Relaxed point defects in Na6S5Se (P321)

Each is one defect in a periodic cell, named by the atoms that it adds and removes. Nearby atoms may have rearranged, and its site needn't be the most stable one. Unless it was free, the lattice is the bulk crystal's, which may come from another functional.

Na in place of one S atom (Na37S29Se6, charge -1), relaxed in r2SCAN+rVV10:
72
Lattice="0 0 10.2248 11.6002 6.6974 0 0 13.3947 0" pbc="T T T"
Na 2.528 13.481 0.506
S 0.029 8.899 1.012
S 7.73 8.902 1.038
S 7.782 13.379 1.013
S 4.108 2.489 1.149
S 3.868 6.673 1.062
Se 3.965 11.102 1.073
Se 7.804 17.825 1.117
Se 0.004 4.432 1.155
Na 11.409 6.748 2.238
Na 1.776 2.499 2.55
Na 1.401 10.845 2.535
Na 8.891 11.161 2.542
Na 5.031 13.588 2.479
Na 9.02 15.539 2.526
Na 5.106 4.501 2.615
Na 1.364 6.749 2.566
Na 5.13 8.912 2.589
Na 8.534 6.776 2.675
S 2.234 13.32 3.302
S 10.171 17.966 3.797
S 10.222 8.896 3.9
S 6.321 11.204 3.967
S 10.31 13.368 3.973
S 6.441 15.661 4.025
S 2.579 4.587 4.101
S 6.266 6.707 4.11
S 2.602 8.928 4.069
Na 7.698 13.38 5.035
Na 3.775 15.508 5.024
Na 7.721 4.478 5.149
Na 7.652 8.906 5.137
Na 11.589 11.108 5.077
Na 3.627 11.597 5.098
Na 11.597 15.68 5.09
Na 3.786 6.746 5.252
Na 0.478 13.514 5.326
S 10.419 17.991 5.943
S 10.247 8.861 6.057
S 6.426 11.11 6.113
S 10.317 13.411 6.125
S 2.522 4.486 6.241
S 2.532 9.067 6.209
S 6.533 15.602 6.175
S 6.411 6.655 6.253
S 2.825 13.786 6.768
Na 5.064 4.228 7.623
Na 1.333 6.653 7.613
Na 5.075 8.871 7.559
Na 9.06 11.208 7.557
Na 9.025 15.648 7.558
Na 9.278 6.582 7.744
Na 5.323 13.2 7.669
Na 1.02 2.07 7.897
Na 1.517 11.669 8.037
Se 0.134 8.989 8.926
Se 3.658 15.13 8.868
Se 7.735 8.855 8.955
S 4.054 10.956 9.019
S 7.701 17.796 9.037
S 0.015 4.484 9.074
S 3.867 6.554 9.132
S 7.852 13.392 9.084
S 11.505 6.693 9.72
Na 2.655 4.312 10.084
Na 6.397 6.62 10.114
Na 2.688 8.845 10.129
Na 6.396 15.545 10.099
Na 10.304 17.783 10.123
Na 10.262 8.976 10.167
Na 6.539 11.168 10.173
Na 10.355 13.418 10.168

Na in place of one S atom (Na37S29Se6, charge -3), relaxed in r2SCAN+rVV10:
72
Lattice="0 0 10.2248 11.6002 6.6974 0 0 13.3947 0" pbc="T T T"
Na 2.564 13.361 0.015
Na 6.386 15.699 0.004
Na 10.329 17.793 0.02
Na 2.922 4.596 0.058
Na 2.639 8.921 0.08
Se 0.348 4.467 0.581
Na 10.36 13.423 0.567
Na 10.233 8.983 0.821
S 0 13.367 0.919
S 7.704 13.452 0.876
S 3.911 15.592 1.113
Se 7.704 4.511 1.209
S 3.99 6.785 1.153
Se 3.919 11.229 1.162
S 0.19 9.169 1.257
S 7.496 8.98 1.4
Na 1.33 2.405 2.468
Na 1.152 6.628 2.498
Na 8.967 11.086 2.49
Na 9.087 15.641 2.517
Na 8.99 6.859 2.601
Na 1.208 11.305 2.608
Na 5.368 13.432 2.55
Na 5.077 4.544 2.694
Na 5.149 8.908 2.678
S 10.115 13.353 3.368
S 10.517 8.915 3.621
S 2.63 13.397 3.948
S 6.397 11.15 4.03
S 6.406 15.704 4.007
S 10.293 17.847 4.04
S 2.467 8.879 4.094
S 6.444 6.697 4.168
S 2.478 4.501 4.283
Na 8.029 8.996 4.816
Na 11.177 11.315 4.896
Na 11.4 6.862 5.032
Na 3.793 11.134 5.014
Na 8.063 13.421 5.06
Na 11.357 15.165 5.06
Na 3.818 15.584 5.111
Na 3.879 6.656 5.189
Na 7.771 17.814 5.166
S 2.396 13.311 6.083
S 2.738 8.882 6.228
S 6.252 11.351 6.151
S 6.427 15.538 6.154
S 10.356 17.743 6.183
S 6.474 6.599 6.314
S 2.539 4.28 6.432
S 9.86 9.133 6.86
S 10.547 13.286 6.909
Na 8.534 11.581 7.547
Na 1.061 1.86 7.617
Na 5.451 8.999 7.593
Na 1.302 10.922 7.613
Na 4.891 13.329 7.576
Na 5.247 4.446 7.653
Na 9.179 6.56 7.693
Na 1.558 6.787 7.734
Na 8.976 15.399 7.783
Na 11.249 11.081 8.207
Se 8.504 9.087 8.888
Se 3.722 2.281 9.031
S 0.131 13.049 9.023
S 7.218 13.491 9.01
S 7.748 4.477 9.128
S 3.913 11.05 9.085
S 4.129 6.798 9.225
Se 11.559 15.409 9.218
Na 6.687 6.932 10.195
Na 6.555 11.05 10.223

Na in place of one S atom (Na37S29Se6, charge -2, atomic moments summing to 0.6 μB), relaxed in r2SCAN+rVV10:
72
Lattice="0 0 10.2248 11.6002 6.6974 0 0 13.3947 0" pbc="T T T"
Na 6.555 11.082 0.024
Na 2.573 13.349 0.005
Na 6.383 15.681 0.032
Na 10.302 17.787 0.022
Na 2.822 4.578 0.05
Na 2.628 8.901 0.061
Na 10.214 13.458 0.378
Se 0.214 4.549 0.617
Na 10.278 8.909 0.771
S 0.025 13.298 0.963
S 3.968 6.754 1.125
S 7.625 13.436 1.097
S 3.874 15.602 1.133
Se 7.705 4.487 1.212
S 0.078 9.006 1.178
Se 3.885 11.178 1.151
S 7.508 8.976 1.308
Na 1.305 2.374 2.477
Na 1.177 6.594 2.507
Na 9.062 11.054 2.488
Na 8.952 6.844 2.578
Na 5.191 8.89 2.645
Na 1.195 11.206 2.58
Na 5.205 13.419 2.613
Na 9.059 15.604 2.611
Na 5.075 4.501 2.669
S 10.469 8.87 3.562
S 10.234 13.348 3.683
S 2.536 8.894 4.003
S 6.439 11.155 4.028
S 2.579 13.387 3.97
S 10.295 17.831 4.037
S 6.438 6.679 4.119
S 6.418 15.66 4.055
S 2.483 4.491 4.265
Na 8.059 8.963 4.933
Na 11.254 11.065 4.947
Na 11.43 6.874 5.007
Na 3.812 11.155 5.005
Na 7.893 13.408 5.02
Na 3.813 2.202 5.145
Na 3.885 6.675 5.136
Na 11.505 15.38 5.081
Na 7.766 17.857 5.167
S 2.467 13.341 6.117
S 2.669 8.915 6.15
S 6.258 11.294 6.155
S 6.427 15.599 6.206
S 10.37 17.797 6.185
S 6.478 6.665 6.268
S 2.505 4.327 6.418
S 10.471 13.333 6.672
S 9.957 9.172 6.902
Na 8.545 11.508 7.517
Na 1.062 1.843 7.641
Na 1.559 6.824 7.614
Na 5.414 8.983 7.618
Na 1.361 11.034 7.587
Na 5.069 13.364 7.637
Na 5.219 4.518 7.667
Na 9.186 6.613 7.718
Na 8.983 15.54 7.697
Na 11.274 11.151 8.188
Se 3.749 2.273 9.049
Se 8.454 9.086 8.972
S 7.727 4.483 9.128
S 3.965 11.087 9.071
S 0.128 13.045 9.059
Se 11.585 15.47 9.118
S 4.061 6.778 9.195
S 7.525 13.498 9.184
Na 6.623 6.889 10.19

Se in place of one Na atom (Na35S30Se7, charge +1), loosely relaxed in r2SCAN+rVV10:
72
Lattice="0 0 10.2248 11.6002 6.6974 0 0 13.3947 0" pbc="T T T"
Na 2.626 4.491 -0.001
Na 10.339 8.928 0.025
Na 10.323 17.87 0.011
Na 10.331 13.377 0.077
S 3.885 15.579 1.033
S 3.888 6.698 1.075
S 11.552 6.693 1.077
S 7.71 8.974 1.092
Se 3.886 11.185 1.126
S 7.779 13.384 1.105
S 0.032 8.931 1.18
Se 7.707 17.818 1.197
Se 0.055 4.439 1.282
Na 8.847 6.799 2.327
Na 5.337 13.465 2.482
Na 1.417 2.121 2.557
Na 5.076 4.457 2.561
Na 1.361 6.756 2.586
Na 5.213 8.844 2.552
Na 1.265 11.162 2.569
Na 8.966 11.185 2.567
Na 9.083 15.512 2.584
S 6.516 6.665 4.036
S 2.643 8.916 4.04
S 6.469 11.176 4.014
S 6.496 15.635 4.025
S 2.587 4.475 4.057
S 2.807 13.364 4.091
S 10.333 13.356 4.096
Se 11.01 6.697 4.264
S 10.415 9.143 4.284
S 10.412 17.617 4.276
Na 3.909 2.289 5.069
Na 3.929 6.691 5.136
Na 3.94 11.076 5.062
Na 7.767 13.394 5.113
Na 0.116 4.61 5.245
Na 0.133 8.757 5.226
Na 7.716 8.96 5.169
Na 7.741 17.822 5.158
S 1.266 13.411 5.474
S 2.661 4.418 6.218
S 6.535 6.711 6.193
S 2.636 8.941 6.202
S 6.418 11.193 6.171
S 6.376 15.573 6.18
S 10.314 13.41 6.255
S 10.177 9.254 6.359
S 10.245 17.501 6.357
Na 5.256 4.551 7.645
Na 9.21 6.621 7.56
Na 5.124 8.92 7.643
Na 1.095 2.309 7.707
Na 1.359 6.628 7.734
Na 1.218 11.168 7.675
Na 9.021 11.349 7.726
Na 5.334 13.326 7.744
Na 8.893 15.507 7.704
Se 3.867 2.237 8.944
Se 7.789 8.924 9.011
S 3.872 11.168 9.035
S 3.882 6.704 9.141
S 0.02 13.397 9.137
Se 11.579 15.608 9.101
S 7.77 17.852 9.115
S 0.001 4.482 9.203
S 7.757 13.392 9.184
Na 6.424 6.69 10.153
Na 2.603 8.907 10.217
Na 6.473 11.168 10.195
Na 2.536 13.393 10.21
Na 6.461 15.597 10.195

Se in place of one Na atom (Na35S30Se7, charge +3), relaxed in r2SCAN+rVV10:
72
Lattice="0 0 10.2248 11.6002 6.6974 0 0 13.3947 0" pbc="T T T"
Na 6.521 15.702 0.002
S 3.87 6.72 1.063
S 11.587 6.693 1.051
S 0.025 8.936 1.085
S 7.732 8.936 1.068
Se 0.011 4.465 1.198
Se 7.741 4.489 1.185
S 7.577 13.393 1.2
S 3.971 15.431 1.249
Se 3.958 11.308 1.308
Na 1.247 2.19 2.599
Na 5.071 4.564 2.579
Na 1.33 6.771 2.6
Na 9.053 6.785 2.556
Na 5.209 8.768 2.566
Na 1.138 11.109 2.569
Na 9.02 11.088 2.596
Se 5.183 13.434 2.567
Na 9.18 15.624 2.583
S 6.334 11.33 3.903
S 2.721 13.373 3.945
S 6.393 15.53 3.927
S 6.453 6.672 4.037
S 2.6 8.935 4.041
S 10.321 8.95 4.049
S 10.339 13.368 4.049
S 10.289 17.871 4.037
S 2.557 4.461 4.075
Na 3.827 2.306 5.112
Na 0.007 4.467 5.138
Na 7.757 4.51 5.135
Na 3.859 6.692 5.132
Na 11.511 6.701 5.146
Na 0.014 8.925 5.123
Na 3.813 11.086 5.124
Na 7.843 13.409 5.092
Na 7.757 8.873 5.158
S 6.431 11.212 6.01
S 2.606 13.412 6.049
S 6.405 15.568 6.042
S 2.593 4.45 6.236
S 6.441 6.711 6.19
S 2.555 8.922 6.202
S 10.28 8.928 6.202
S 10.336 13.424 6.21
S 10.325 17.833 6.188
Na 1.322 6.636 7.622
Na 9.047 6.615 7.647
Na 5.083 8.852 7.626
Na 1.261 11.212 7.618
Na 9.145 11.197 7.633
Na 5.18 13.324 7.63
Na 8.995 15.682 7.627
Na 1.156 2.282 7.655
Na 5.198 4.593 7.672
Se 0.003 8.939 9.008
Se 7.755 8.924 8.978
S 0.008 4.472 9.118
S 7.735 4.479 9.095
S 3.878 6.711 9.134
S 11.575 6.708 9.112
Se 3.892 15.595 9.202
S 3.895 11.221 9.272
S 7.696 13.41 9.324
Na 2.557 4.57 10.186
Na 6.43 6.711 10.198
Na 2.572 8.872 10.175
Na 10.325 8.909 10.21
Na 6.509 11.1 10.198
Na 2.441 13.388 10.195
Na 10.37 13.398 10.206
Na 10.321 17.888 10.195

Se in place of one Na atom (Na35S30Se7, charge -1), relaxed in r2SCAN+rVV10:
72
Lattice="0 0 10.2248 11.6002 6.6974 0 0 13.3947 0" pbc="T T T"
Na 6.441 6.723 0.043
Na 2.569 8.858 0.014
Na 6.498 11.194 -0.001
Na 10.366 13.251 0.072
S 11.59 19.98 1.026
S 3.875 6.695 1.135
S 7.786 13.393 1.077
S 3.977 15.592 1.051
S 11.581 15.563 1.109
Se 7.741 4.476 1.193
S 7.756 8.964 1.159
Se 3.86 11.171 1.184
Se 0.159 4.194 1.54
Na 1.547 1.804 2.284
Na 5.087 4.48 2.55
Na 9.045 6.792 2.557
Na 5.199 8.884 2.565
Na 1.196 11.104 2.563
Na 5.228 13.456 2.572
Na 9.036 15.61 2.566
Na 9.066 11.245 2.739
Na 1.176 6.699 2.763
S 2.625 13.28 4.025
S 10.193 13.571 4.022
S 6.394 15.699 4.012
S 10.277 17.959 4.011
Se 0.519 3.613 4.105
S 6.448 6.701 4.074
S 2.559 8.98 4.059
S 6.397 11.214 4.051
S 2.753 4.713 4.204
S 10.049 8.926 4.203
Na 0.001 0.09 5.108
Na 3.789 2.264 5.089
Na 7.726 4.482 5.107
Na 7.69 13.458 5.118
Na 11.548 15.686 5.114
Na 3.946 6.903 5.225
Na 7.537 8.986 5.206
Na 3.857 11.155 5.159
S 6.465 6.735 6.233
S 2.499 8.981 6.22
S 6.412 11.224 6.212
S 2.55 13.461 6.17
S 10.232 13.532 6.155
S 6.381 15.657 6.166
S 10.316 17.896 6.164
S 2.902 4.588 6.295
S 10.035 8.761 6.298
Na 1.066 2.587 7.418
Na 1.134 6.466 7.51
Na 9.267 11.252 7.549
Na 1.302 11.236 7.627
Na 5.182 13.37 7.638
Na 8.958 15.607 7.619
Na 5.303 4.555 7.677
Na 9.019 6.57 7.677
Na 5.082 8.944 7.744
Se 3.865 2.28 8.974
Se 0.01 8.884 9.021
Se 7.784 8.924 9.074
S 3.881 11.146 9.105
S 11.581 11.197 9.106
S 7.758 13.388 9.142
S 7.76 17.843 9.117
S 11.591 20.08 9.1
S 3.909 6.678 9.202
Na 2.566 13.388 10.057
Na 2.5 4.502 10.201
Na 10.413 8.966 10.196
Na 6.501 15.586 10.183
Na 10.335 17.816 10.191

Se in place of one Na atom (Na35S30Se7, charge -3), loosely relaxed in r2SCAN+rVV10:
72
Lattice="0 0 10.2248 11.6002 6.6974 0 0 13.3947 0" pbc="T T T"
Na 6.44 6.7 0.018
Na 10.309 17.844 0.043
Na 6.474 11.322 0.204
Na 6.359 15.312 0.36
S 8.123 13.343 1.002
S 3.807 2.657 1.066
S 3.875 6.657 1.065
S 11.466 6.726 1.056
S 7.755 8.907 1.176
S 0.072 9.007 1.159
Se 7.674 17.753 1.236
Se 3.899 10.9 1.266
Se 4.044 13.793 1.625
Se 0.123 4.43 1.778
Na 9.038 6.713 2.53
Na 9.176 15.523 2.535
Na 1.344 2.073 2.63
Na 5.267 8.774 2.613
Na 9.073 11.068 2.624
Na 1.306 11.372 2.552
Na 5.043 4.573 2.673
Na 1.298 6.754 2.668
S 10.241 8.702 4.014
S 2.633 8.976 4.038
S 10.263 13.431 4.041
S 6.61 15.865 4.012
S 2.557 4.459 4.142
S 6.45 6.672 4.093
S 6.475 11.042 4.086
S 10.371 17.863 4.055
S 2.636 13.412 4.322
Na 7.595 13.435 4.885
Na 4.038 15.567 4.944
Na 11.513 11.11 5.035
Na 7.751 8.91 5.142
Na 0.006 8.95 5.086
Na 3.916 11.21 5.115
Na 7.818 4.553 5.159
Na 3.895 6.688 5.162
Na 0.022 13.361 5.205
S 6.47 6.777 6.245
S 10.245 8.821 6.162
S 2.568 8.882 6.193
S 6.459 11.15 6.24
S 10.147 13.637 6.174
S 6.498 15.664 6.159
S 10.323 17.86 6.215
S 3.012 4.366 6.253
S 2.467 13.282 6.52
Na 1.257 2.347 7.423
Na 1.278 6.507 7.432
Na 9.053 11.319 7.534
Na 5.367 4.547 7.675
Na 9.041 6.723 7.702
Na 5.086 8.99 7.728
Na 1.227 11.074 7.68
Na 5.181 13.375 7.724
Na 8.882 15.621 7.702
S 11.552 11.129 8.371
Se 3.86 2.513 9.029
S 3.899 6.683 9.137
S 11.449 6.685 9.133
Se 7.721 9.013 9.109
S 7.749 13.41 9.114
Se 11.522 15.511 9.089
S 3.798 11.105 9.22
S 7.762 17.874 9.165
Na 2.412 13.456 9.712
Na 2.076 4.632 10.059
Na 2.536 8.791 10.211
Na 10.579 9.295 10.151
Na 10.599 12.934 10.153

Se in place of one Na atom (Na35S30Se7, charge +2, atomic moments summing to 0.7 μB), loosely relaxed in r2SCAN+rVV10:
72
Lattice="0 0 10.2248 11.6002 6.6974 0 0 13.3947 0" pbc="T T T"
Na 10.308 8.928 0.003
Na 6.571 11.226 0.004
Na 2.385 13.364 0.009
Na 6.6 15.531 0.043
Na 10.305 17.86 0.001
S 8.033 13.366 0.913
S 3.905 6.725 1.061
S 11.511 6.685 1.102
S 0.114 8.97 1.08
S 7.717 8.953 1.078
Se 0.099 4.432 1.186
Se 7.712 17.829 1.184
Se 3.978 11.379 1.37
S 3.89 15.369 1.367
Na 9.036 11.135 2.533
Se 5.178 13.56 2.494
Na 9.206 15.564 2.507
Na 5.072 4.526 2.604
Na 1.371 6.765 2.587
Na 8.996 6.777 2.562
Na 5.213 8.829 2.575
Na 1.111 11.173 2.649
Na 1.159 2.128 2.678
S 6.337 11.332 3.874
S 6.446 15.563 3.893
S 6.416 6.682 4.039
S 2.604 8.963 4.037
S 10.385 13.364 3.995
S 10.21 17.84 4.04
S 2.56 4.427 4.065
S 10.221 8.972 4.058
S 2.297 13.369 4.204
Na 7.845 13.405 5.042
Na 0.004 4.444 5.12
Na 7.699 4.49 5.121
Na 3.833 6.696 5.141
Na 0.012 8.943 5.104
Na 7.678 8.927 5.134
Na 3.779 11.219 5.076
Na 3.789 15.555 5.053
Na 11.364 6.701 5.199
S 6.411 11.242 6.004
S 6.383 15.555 6.018
S 2.596 4.412 6.223
S 6.416 6.721 6.194
S 2.554 8.961 6.196
S 10.213 8.951 6.213
S 10.36 13.418 6.151
S 10.264 17.804 6.193
S 2.447 13.422 6.311
Na 1.361 6.64 7.6
Na 5.085 8.93 7.621
Na 1.254 11.237 7.633
Na 9.154 11.219 7.617
Na 5.189 13.322 7.618
Na 9.001 15.641 7.609
Na 1.155 2.231 7.655
Na 5.209 4.54 7.653
Na 9.005 6.607 7.668
Se 0.074 8.974 8.998
Se 7.747 8.95 8.991
S 7.906 13.389 9.038
S 0.079 4.431 9.104
S 3.912 6.725 9.127
S 7.729 17.823 9.097
S 11.524 6.7 9.166
S 3.932 11.271 9.317
Se 3.944 15.542 9.305
Na 10.549 13.396 10.14
Na 2.627 4.559 10.169
Na 6.461 6.697 10.198
Na 2.647 8.925 10.202

Se in place of one Na atom (Na35S30Se7, charge -2, atomic moments summing to 0.6 μB), loosely relaxed in r2SCAN+rVV10:
72
Lattice="0 0 10.2248 11.6002 6.6974 0 0 13.3947 0" pbc="T T T"
Na 6.446 6.687 0.002
Na 10.284 17.839 0.012
Na 6.465 11.309 0.2
Na 6.361 15.332 0.336
S 3.883 6.68 1.048
S 3.833 2.641 1.074
S 11.474 6.695 1.056
S 0.049 8.961 1.115
S 8.051 13.347 1.069
S 7.748 8.905 1.168
Se 7.698 17.775 1.221
Se 3.895 10.924 1.27
Se 0.069 4.398 1.535
Se 4.028 13.694 1.588
Na 1.391 2.036 2.555
Na 5.131 4.573 2.648
Na 1.317 6.743 2.61
Na 9.067 6.743 2.566
Na 5.272 8.792 2.629
Na 9.034 11.087 2.619
Na 1.306 11.36 2.577
Na 9.148 15.559 2.554
S 2.624 4.477 4.011
S 2.627 8.977 4.025
S 10.288 13.403 4.006
S 6.593 15.833 4.038
S 10.372 17.891 4.045
S 6.486 6.686 4.083
S 10.337 8.84 4.051
S 6.495 11.03 4.099
S 2.663 13.426 4.289
Na 7.602 13.416 4.893
Na 0.013 4.437 5.028
Na 3.995 15.586 5.009
Na 3.881 6.705 5.13
Na 0.005 8.932 5.082
Na 3.934 11.231 5.1
Na 7.813 4.538 5.167
Na 7.776 8.906 5.164
Na 0.053 13.392 5.205
S 10.256 13.472 6.15
S 2.719 4.418 6.157
S 6.442 6.746 6.235
S 2.567 8.909 6.18
S 10.274 8.879 6.202
S 6.475 15.674 6.188
S 10.34 17.846 6.203
S 6.484 11.136 6.253
S 2.489 13.364 6.509
Na 1.262 6.555 7.523
Na 1.188 2.332 7.555
Na 1.271 11.119 7.63
Na 9.074 11.28 7.609
Na 5.25 4.527 7.653
Na 9.004 6.662 7.7
Na 5.08 9.002 7.696
Na 5.207 13.359 7.723
Na 8.894 15.577 7.681
S 11.564 11.157 8.743
Se 3.835 2.442 9.039
Se 11.557 15.577 9.035
S 3.899 6.71 9.117
S 11.424 6.694 9.132
Se 7.698 8.999 9.097
S 7.708 17.824 9.146
S 3.828 11.091 9.218
S 7.79 13.393 9.161
Na 2.399 13.401 9.677
Na 2.296 4.652 10.115
Na 2.543 8.819 10.201
Na 10.401 9.105 10.207
Na 10.506 13.175 10.218

Se in place of one S atom (Na36S29Se7, charge -2), relaxed in r2SCAN+rVV10:
72
Lattice="0 0 10.2248 11.6002 6.6974 0 0 13.3947 0" pbc="T T T"
Na 2.637 4.536 0.049
Na 6.384 6.755 0.027
Na 10.258 8.897 0.038
S 7.784 13.353 1.038
S 11.407 6.666 1.142
S 3.822 6.881 1.068
S 7.599 9.035 1.118
S 11.581 15.538 1.073
S 4.059 2.485 1.244
Se 0.056 4.351 1.194
Se 7.741 4.494 1.194
Se 3.55 11.712 1.496
Na 1.579 1.824 2.395
Na 1.309 6.66 2.546
Na 1.043 11.015 2.548
Na 5.372 13.589 2.535
Na 5.11 4.612 2.619
Na 8.999 6.824 2.595
Na 9.018 11.11 2.557
Na 9.068 15.562 2.57
Na 4.97 9.284 2.654
Se 2.905 12.82 3.658
S 2.462 8.752 3.92
S 2.61 4.349 4.048
S 6.424 6.772 4.036
S 10.436 8.86 4.035
S 6.634 11.2 3.957
S 10.327 13.349 4.024
S 10.238 17.896 4.047
S 6.488 15.727 4.058
Na 0.042 4.413 5.09
Na 7.729 4.507 5.134
Na 3.85 6.667 5.056
Na 7.775 8.937 5.065
Na 0.27 13.368 5.111
Na 7.749 13.428 5.111
Na 3.795 15.413 5.117
Na 11.577 15.624 5.093
Na 3.834 11.29 5.774
S 2.547 8.871 6.062
S 6.552 11.154 6.103
S 2.604 4.477 6.197
S 6.459 6.681 6.189
S 10.271 8.913 6.182
S 10.337 13.404 6.178
S 6.448 15.628 6.208
S 10.332 17.837 6.196
S 2.481 13.649 6.626
Na 9.087 6.645 7.645
Na 1.377 6.672 7.619
Na 5.119 8.825 7.571
Na 1.372 11.212 7.566
Na 9.029 11.221 7.613
Na 8.941 15.646 7.638
Na 1.159 2.292 7.712
Na 5.128 4.444 7.67
Na 5.113 13.307 7.662
S 3.964 10.928 8.662
Se 7.73 8.964 9.042
Se 11.589 15.611 8.997
S 7.699 4.487 9.112
S 3.855 6.687 9.146
S 11.593 11.187 9.115
S 7.724 13.398 9.111
Se 3.819 2.205 9.192
S 11.492 6.69 9.218
Na 2.573 13.124 9.542
Na 2.68 9.19 10.222
Na 6.139 11.235 10.213
Na 10.295 13.343 10.19
Na 6.481 15.61 10.211
Na 10.303 17.84 10.205

Se in place of one S atom (Na36S29Se7, charge -4, atomic moments summing to 1.3 μB), relaxed in r2SCAN+rVV10:
72
Lattice="0 0 10.2248 11.6002 6.6974 0 0 13.3947 0" pbc="T T T"
Na 2.649 9.096 0.033
Na 6.27 11.231 0.029
S 3.927 2.368 1.125
S 11.488 6.722 1.052
S 3.908 6.791 1.075
S 0.022 8.811 1.141
S 7.623 8.971 1.14
S 7.779 13.367 1.067
Se 0.025 4.414 1.499
Se 3.628 11.521 1.583
Se 7.816 17.811 1.72
Na 1.398 2.066 2.49
Na 0.912 11.091 2.501
Na 5.344 13.637 2.487
Na 5.161 4.521 2.609
Na 1.358 6.687 2.579
Na 8.981 6.778 2.612
Na 5.073 9.072 2.595
Na 8.986 11.109 2.571
Na 9.087 15.534 2.623
Se 2.79 12.97 3.721
S 2.638 4.374 4.027
S 6.305 6.925 3.968
S 10.383 8.838 4.04
S 10.325 13.353 4.049
S 2.516 8.861 4.055
S 6.53 11.179 4.054
S 6.464 15.636 4.121
S 10.202 17.849 4.195
Na 0.023 4.422 5.101
Na 3.84 6.666 5.086
Na 0.011 8.91 5.137
Na 7.77 8.931 5.098
Na 0.139 13.333 5.115
Na 7.734 13.384 5.134
Na 3.84 15.494 5.096
Na 7.665 4.477 5.226
Na 3.906 11.095 5.381
S 6.405 6.765 6.114
S 2.633 4.441 6.177
S 2.576 8.82 6.207
S 10.28 8.849 6.188
S 6.547 11.106 6.207
S 10.275 13.463 6.2
S 6.317 15.411 6.259
S 10.633 17.818 6.316
S 2.532 13.53 6.351
Na 1.217 2.254 7.635
Na 5.158 4.503 7.578
Na 9.085 6.608 7.556
Na 8.915 15.729 7.582
Na 1.287 6.65 7.653
Na 5.125 8.864 7.69
Na 9.087 11.238 7.658
Na 1.478 11.274 7.674
Na 5.084 13.257 7.658
S 7.655 4.557 8.482
S 0.011 4.48 8.765
S 3.944 11.052 8.885
S 11.556 6.703 9.135
Se 7.745 8.951 9.073
S 7.724 13.445 9.149
Se 3.898 15.642 9.061
Se 11.564 15.714 9.079
S 3.833 6.717 9.157
Na 2.563 13.34 10.048
Na 6.664 15.96 10.133
Na 9.916 17.937 10.089
Na 2.437 4.519 10.198
Na 6.594 6.397 10.223
Na 10.399 9.068 10.185
Na 10.383 13.226 10.199

Se in place of one S atom (Na36S29Se7, charge -1, atomic moments summing to 0.6 μB), loosely relaxed in r2SCAN+rVV10:
72
Lattice="0 0 10.2248 11.6002 6.6974 0 0 13.3947 0" pbc="T T T"
Na 6.399 6.734 0.033
Na 2.648 9.099 0.034
Na 6.266 11.235 0.027
S 11.53 6.696 1.03
S 3.914 2.302 1.073
S 3.845 6.79 1.102
S 7.661 8.986 1.13
S 7.781 13.385 1.054
S 11.579 15.578 1.089
Se 0.022 4.422 1.184
Se 7.731 4.471 1.183
Se 3.687 11.471 1.502
Na 1.408 2.055 2.491
Na 5.354 13.536 2.543
Na 5.073 4.485 2.567
Na 1.317 6.744 2.578
Na 9.041 6.792 2.565
Na 5.11 9.042 2.64
Na 1.072 11.038 2.553
Na 8.956 11.137 2.574
Na 9.074 15.56 2.571
Se 2.778 13.037 3.717
S 2.572 4.407 4.015
S 6.426 6.722 4.034
S 10.387 8.9 4.009
S 10.319 13.359 4.028
S 6.496 15.685 4.026
S 10.238 17.864 4.029
S 2.551 8.857 4.069
S 6.517 11.161 4.071
Na 0.018 4.437 5.083
Na 7.716 4.496 5.113
Na 3.854 6.668 5.112
Na 7.767 8.927 5.114
Na 0.1 13.348 5.086
Na 7.737 13.403 5.143
Na 3.859 15.52 5.087
Na 11.585 15.627 5.14
Na 3.897 11.093 5.299
S 2.61 4.417 6.169
S 6.445 6.73 6.191
S 2.523 8.847 6.221
S 10.31 8.899 6.162
S 6.53 11.133 6.223
S 10.327 13.398 6.183
S 6.427 15.627 6.179
S 10.316 17.844 6.182
S 2.541 13.481 6.272
Na 1.224 2.2 7.609
Na 5.184 4.546 7.633
Na 9.05 6.653 7.628
Na 9.071 11.217 7.642
Na 1.437 11.273 7.637
Na 5.069 13.266 7.617
Na 8.946 15.643 7.635
Na 1.347 6.61 7.651
Na 5.051 8.959 7.668
Se 3.873 2.274 8.993
Se 0.025 8.927 9.01
Se 7.702 8.975 9.049
S 3.89 11.123 8.951
S 0.01 4.455 9.1
S 7.72 4.491 9.101
S 11.548 6.707 9.102
S 7.731 13.388 9.126
S 3.851 6.741 9.172
Na 2.557 13.37 10.078
Na 2.612 4.52 10.222
Na 10.286 8.911 10.208
Na 10.304 13.368 10.187
Na 6.469 15.602 10.173
Na 10.317 17.866 10.171
